Sr2As2O2TeSe2 (C2/m)

This crystal was built from Sr2Bi2O2Te3 (C2/m; itself a constructed crystal) by replacing Bi by As, then replacing 66.7% of the Te by Se in an ordered pattern.

How was it computed?
Structure relaxed by r2SCAN in our DFT code. Also run on that structure: the hybrid HSE06 (VASP). Relaxed separately: PBEsol (our DFT code).

Computing times, on virtual CPUs of a shared AMD EPYC server
Method | k-points | One run
r2SCAN (our DFT code) | 6×6×6 | 1.9 min on 1 CPU
PBEsol (our DFT code) | 6×6×6 | 65 s on 1 CPU
r2SCAN+D3(BJ) (our DFT code) | 6×6×6 | 52 s on 1 CPU
HSE06 (VASP) | 4×4×4 | not given
DD-r2SCANH+SOC (our DFT code) | 4×4×4 | 1.8 min on 12 CPUs
One run is the wall time to compute the 9-atom cell from scratch, at fixed geometry with those k-points, plus any analysis of its bands, orbitals and charges, which differs between methods. One run of DD-r2SCANH+SOC (our DFT code) leaves out the run for its permittivity.

A machine-learned potential finds that this structure, once disturbed, distorts and gains at least 15 meV per atom. Spin-orbit coupling is left out of the properties listed below, though the crystal holds Te.

Where are the atoms?
The crystal is monoclinic (C2/m). Its primitive cell in extended XYZ format, in Å:
9
Lattice="0 -3.972 0 -6.6078 1.986 0.2891 -1.649 1.986 -8.1261" pbc="T T T"
O -0.748 -1.986 -2.826
O -7.509 1.986 -5.011
Sr -2.335 -1.986 -4.845
Sr -5.922 1.986 -2.992
Te 0 0 0
Se -4.936 0 -5.507
Se -3.321 0 -2.329
As -1.728 -1.986 -1.367
As -6.529 1.986 -6.47

What does the calculation predict?
Property | r2SCAN | HSE06 | PBEsol
Band gap (eV) | 0.92 | 1.18 | 0.70
Formation energy (eV/atom) | −1.519 | n/a | −1.407
Volume per atom (Å³) | 23.91 | n/a | 23.15
Bulk modulus (GPa) | n/a | n/a | 32
Harmonic-mean hole mass (m_e) | 0.26 | n/a | 0.25
Shear modulus (GPa) | n/a | n/a | 23

In r2SCAN the gap is indirect; the valence edge is mainly Se p and Te p.

What is known of its stability?
At 0 K, r2SCAN finds it unstable, with imaginary vibration at the zone centre (down to 110i cm⁻¹).